Relaxed point defects in ZnTa2O6 (Pbcn)

Each is one defect in a periodic cell, named by the atoms that it adds and removes. Nearby atoms may have rearranged, and its site needn't be the most stable one. Unless it was free, the lattice is the bulk crystal's, which may come from another functional.

One interstitial As atom (AsO96Ta32Zn16, charge +2, atomic moments summing to 0.7 μB), loosely relaxed in r2SCAN:
145
Lattice="0 0 -10.118 9.4142 0 -5.059 0 -17.1189 0" pbc="T T T"
Zn 9.404 -15.353 -13.925
Ta 7.055 -1.088 -13.901
O 8.157 -10.751 -13.161
O 8.317 -13.508 -13.074
O 8.323 -2.239 -13.083
O 8.092 -16.55 -13.023
O 8.377 -7.946 -13.015
O 8.186 -4.969 -13.024
O 5.934 -12.136 -12.336
O 5.726 -9.127 -12.313
O 5.83 -3.594 -12.287
O 5.979 -0.665 -12.255
O 5.748 -14.928 -12.164
O 5.97 -6.318 -12.17
Ta 6.957 -16.276 -11.511
Zn 7.101 -10.209 -11.47
Ta 4.726 -13.306 -11.437
Ta 4.692 -7.568 -11.424
Ta 9.404 -7.578 -11.407
Ta 7.068 -4.79 -11.379
Zn 4.66 -1.887 -11.36
Ta 2.47 -16.191 -11.304
Zn 9.388 -1.753 -11.328
O 8.211 -14.835 -10.752
O 3.66 -14.896 -10.581
O 3.427 -12.127 -10.568
O 3.436 -6.319 -10.631
O 8.141 -6.327 -10.618
O 8.191 -12.138 -10.511
O 3.645 -9.116 -10.508
O 8.39 -9.118 -10.49
O 3.581 -3.587 -10.499
O 8.295 -3.575 -10.49
O 3.407 -0.621 -10.457
O 8.044 -0.581 -10.432
O 1.314 -16.536 -9.757
O 5.726 -13.281 -9.814
O 1.042 -7.934 -9.751
O 5.712 -7.893 -9.78
O 5.938 -4.942 -9.75
O 6.138 -16.339 -9.661
O 1.135 -13.51 -9.705
O 5.973 -10.614 -9.695
O 1.233 -4.967 -9.743
O 1.28 -10.755 -9.638
O 1.052 -2.208 -9.633
O 5.753 -2.197 -9.617
As 7.683 -14.756 -8.978
Ta 2.422 -12.286 -8.897
Ta 7.006 -12.026 -8.895
Ta 0.036 -9.501 -8.867
Ta 4.646 -9.395 -8.863
Zn 2.34 -6.758 -8.868
Zn 7.054 -6.803 -8.858
Zn 4.611 -15.323 -8.805
Ta 0.005 -3.797 -8.85
Ta 4.687 -3.801 -8.842
Ta 2.308 -0.99 -8.822
Ta 7.024 -1.03 -8.804
O 3.463 -10.75 -8.116
O 8.119 -10.627 -8.082
O 8.294 -2.25 -8.07
O 3.586 -2.239 -8.093
O 3.353 -16.536 -7.954
O 3.607 -13.524 -7.986
O 8.409 -13.248 -7.982
O 3.651 -7.914 -7.956
O 8.403 -7.9 -7.957
O 3.467 -4.983 -7.971
O 8.187 -4.963 -7.968
O 8.101 -16.761 -7.731
O 1.26 -12.092 -7.246
O 5.937 -12.147 -7.248
O 1.042 -9.136 -7.232
O 5.735 -9.115 -7.249
O 1.131 -3.586 -7.224
O 5.819 -3.588 -7.22
O 1.298 -0.617 -7.209
O 5.949 -0.607 -7.207
O 1.053 -14.901 -7.098
O 5.834 -14.934 -7.099
O 1.264 -6.323 -7.098
O 5.974 -6.326 -7.103
Ta 0.055 -13.259 -6.376
Ta 2.328 -16.137 -6.343
Ta 4.707 -13.307 -6.311
Zn 2.352 -10.302 -6.328
Zn 7.052 -10.224 -6.295
Ta 4.719 -7.574 -6.311
Ta 2.344 -4.792 -6.323
Ta 7.079 -4.789 -6.343
Zn 4.669 -1.831 -6.341
Ta 6.954 -16.216 -6.187
O 3.634 -14.911 -5.603
O 8.307 -14.92 -5.628
O 3.443 -6.324 -5.556
O 8.147 -6.323 -5.553
O 3.487 -12.132 -5.463
O 8.214 -12.135 -5.448
O 3.676 -9.144 -5.443
O 8.397 -9.124 -5.421
O 3.582 -3.585 -5.426
O 8.276 -3.586 -5.413
O 8.053 -0.668 -5.359
O 3.402 -0.62 -5.434
O 1.138 -13.48 -4.758
O 1.349 -16.566 -4.737
O 5.85 -13.523 -4.718
O 1.045 -7.921 -4.711
O 5.748 -7.945 -4.712
O 1.23 -4.967 -4.686
O 5.942 -4.997 -4.694
O 5.977 -16.553 -4.593
O 1.266 -10.744 -4.566
O 5.988 -10.749 -4.598
O 5.777 -2.256 -4.572
O 1.086 -2.208 -4.546
Zn 4.617 -15.303 -3.807
Ta 2.324 -12.321 -3.794
Ta 7.09 -12.307 -3.826
Ta 4.697 -9.522 -3.817
Ta 0.053 -9.44 -3.812
Zn 2.355 -6.781 -3.796
Zn 7.06 -6.801 -3.797
Ta 0.011 -3.78 -3.8
Ta 4.719 -3.848 -3.804
Ta 2.444 -1.026 -3.819
Zn 0.343 -16.026 -3.271
O 3.445 -10.773 -3.054
O 3.567 -13.546 -2.967
O 3.635 -2.255 -3.001
O 3.388 -16.546 -2.888
O 3.666 -7.947 -2.927
O 3.462 -4.987 -2.917
O 1.051 -9.124 -2.169
O 1.117 -3.572 -2.157
O 1.3 -0.564 -2.217
O 1.264 -12.142 -2.145
O 1.264 -6.318 -2.035
O 1.166 -14.897 -1.934
Zn 2.356 -10.306 -1.295
Ta 0 -7.575 -1.261
Ta 2.342 -4.788 -1.273
Zn 0.01 -1.754 -1.275
Ta 0.054 -13.341 -1.21

One interstitial As atom (AsO96Ta32Zn16, charge +4, atomic moments summing to 0.8 μB), loosely relaxed in r2SCAN:
145
Lattice="0 0 -10.118 9.4142 0 -5.059 0 -17.1189 0" pbc="T T T"
Zn 9.357 -15.333 -13.877
Ta 9.349 -9.526 -13.913
Ta 9.41 -3.851 -13.916
Ta 7.121 -1.069 -13.939
O 8.118 -10.807 -13.136
O 8.358 -2.231 -13.088
O 8.053 -16.574 -12.98
O 8.273 -13.57 -12.994
O 8.343 -7.962 -13.033
O 8.165 -4.989 -13.023
O 5.895 -12.183 -12.288
O 5.75 -9.141 -12.28
O 5.812 -3.608 -12.284
O 5.718 -14.907 -12.208
O 5.962 -6.327 -12.151
O 6.012 -0.7 -12.246
Ta 6.819 -16.229 -11.515
Ta 4.611 -13.286 -11.413
Zn 7.032 -10.323 -11.395
Ta 4.704 -7.582 -11.374
Ta 9.382 -7.588 -11.407
Ta 7.055 -4.793 -11.37
Zn 4.657 -1.922 -11.376
Ta 2.329 -16.222 -11.268
Zn 2.291 -10.186 -11.317
O 8.239 -14.981 -10.636
O 3.607 -14.926 -10.645
O 3.422 -6.337 -10.614
O 8.131 -6.318 -10.617
O 8.162 -12.202 -10.497
O 3.429 -12.117 -10.505
O 3.666 -9.133 -10.47
O 8.319 -9.138 -10.504
O 3.551 -3.613 -10.48
O 8.274 -3.53 -10.506
O 3.362 -0.659 -10.501
O 8.28 -0.372 -10.244
O 6.019 -16.583 -9.758
O 5.766 -13.554 -9.769
O 1.01 -7.973 -9.771
O 1.208 -5.004 -9.757
O 1.282 -16.545 -9.704
O 1.085 -13.521 -9.743
O 5.726 -7.965 -9.748
O 5.926 -4.99 -9.737
O 5.754 -2.269 -9.68
O 1.056 -2.248 -9.66
O 1.234 -10.765 -9.622
O 5.942 -10.796 -9.648
As 8.977 -16.029 -9.358
Zn 4.754 -15.257 -8.905
Ta 2.303 -12.318 -8.879
Ta 7.025 -12.34 -8.885
Ta 4.703 -9.53 -8.861
Ta 9.286 -9.443 -8.852
Zn 2.33 -6.843 -8.864
Zn 7.017 -6.795 -8.868
Ta 9.385 -3.77 -8.851
Ta 2.323 -1.085 -8.887
Ta 4.652 -3.877 -8.838
Ta 6.866 -1.084 -8.77
O 3.439 -16.515 -8.052
O 3.417 -10.772 -8.093
O 8.096 -10.78 -8.115
O 3.613 -2.245 -8.087
O 8.272 -2.209 -8.097
O 8.324 -7.942 -7.952
O 3.448 -5.028 -7.959
O 8.167 -4.961 -7.979
O 8.043 -16.592 -7.92
O 3.524 -13.542 -7.939
O 8.2 -13.528 -7.933
O 3.646 -7.969 -7.943
O 5.886 -12.157 -7.22
O 1.198 -12.113 -7.221
O 5.719 -9.158 -7.227
O 0.988 -9.135 -7.247
O 1.134 -3.6 -7.241
O 5.811 -3.586 -7.239
O 1.348 -0.628 -7.235
O 5.97 -0.649 -7.181
O 5.732 -14.95 -7.058
O 1.06 -14.942 -7.052
O 1.242 -6.337 -7.102
O 5.95 -6.328 -7.101
Ta 2.438 -16.198 -6.522
Ta 9.385 -13.37 -6.386
Zn 2.376 -10.186 -6.407
Zn 9.398 -1.806 -6.362
Ta 0.045 -13.3 -6.336
Ta 4.663 -13.296 -6.333
Zn 7.036 -10.319 -6.335
Ta 4.686 -7.594 -6.35
Ta 9.4 -7.599 -6.314
Ta 2.321 -4.821 -6.294
Ta 7.06 -4.797 -6.346
Zn 4.628 -1.866 -6.277
Zn 0.04 -1.836 -6.318
Ta 6.992 -16.129 -6.23
O 8.137 -6.33 -5.576
O 8.308 -14.953 -5.54
O 3.524 -14.927 -5.492
O 3.419 -6.345 -5.545
O 8.166 -12.197 -5.43
O 3.468 -12.122 -5.421
O 8.352 -9.165 -5.437
O 3.666 -9.132 -5.403
O 3.575 -3.584 -5.428
O 8.257 -3.587 -5.409
O 3.327 -0.568 -5.421
O 8.066 -0.648 -5.439
O 6.023 -16.569 -4.657
O 1.262 -16.477 -4.718
O 5.793 -13.568 -4.69
O 1.148 -13.451 -4.71
O 5.756 -7.953 -4.713
O 0.975 -7.937 -4.715
O 5.936 -5.013 -4.692
O 1.192 -4.941 -4.694
O 5.966 -10.797 -4.557
O 1.213 -10.674 -4.626
O 1.072 -2.169 -4.561
O 5.779 -2.24 -4.546
Zn 4.804 -15.318 -3.85
Ta 7.057 -12.357 -3.809
Ta 2.318 -11.997 -3.803
Ta 4.782 -9.449 -3.813
Zn 2.337 -6.886 -3.802
Zn 7.052 -6.783 -3.798
Ta 4.726 -3.854 -3.809
Ta 2.406 -1.052 -3.754
Zn 2.169 -14.845 -3.737
O 3.311 -16.425 -2.963
O 3.437 -10.686 -2.981
O 3.626 -2.239 -2.999
O 3.477 -13.477 -2.925
O 3.685 -7.947 -2.887
O 3.457 -4.974 -2.914
O 1.168 -12.151 -2.198
O 0.991 -9.143 -2.197
O 1.097 -3.581 -2.169
O 1.313 -0.603 -2.195
O 1.251 -6.352 -2.054
O 1.119 -14.922 -1.985
Ta 2.331 -4.824 -1.293
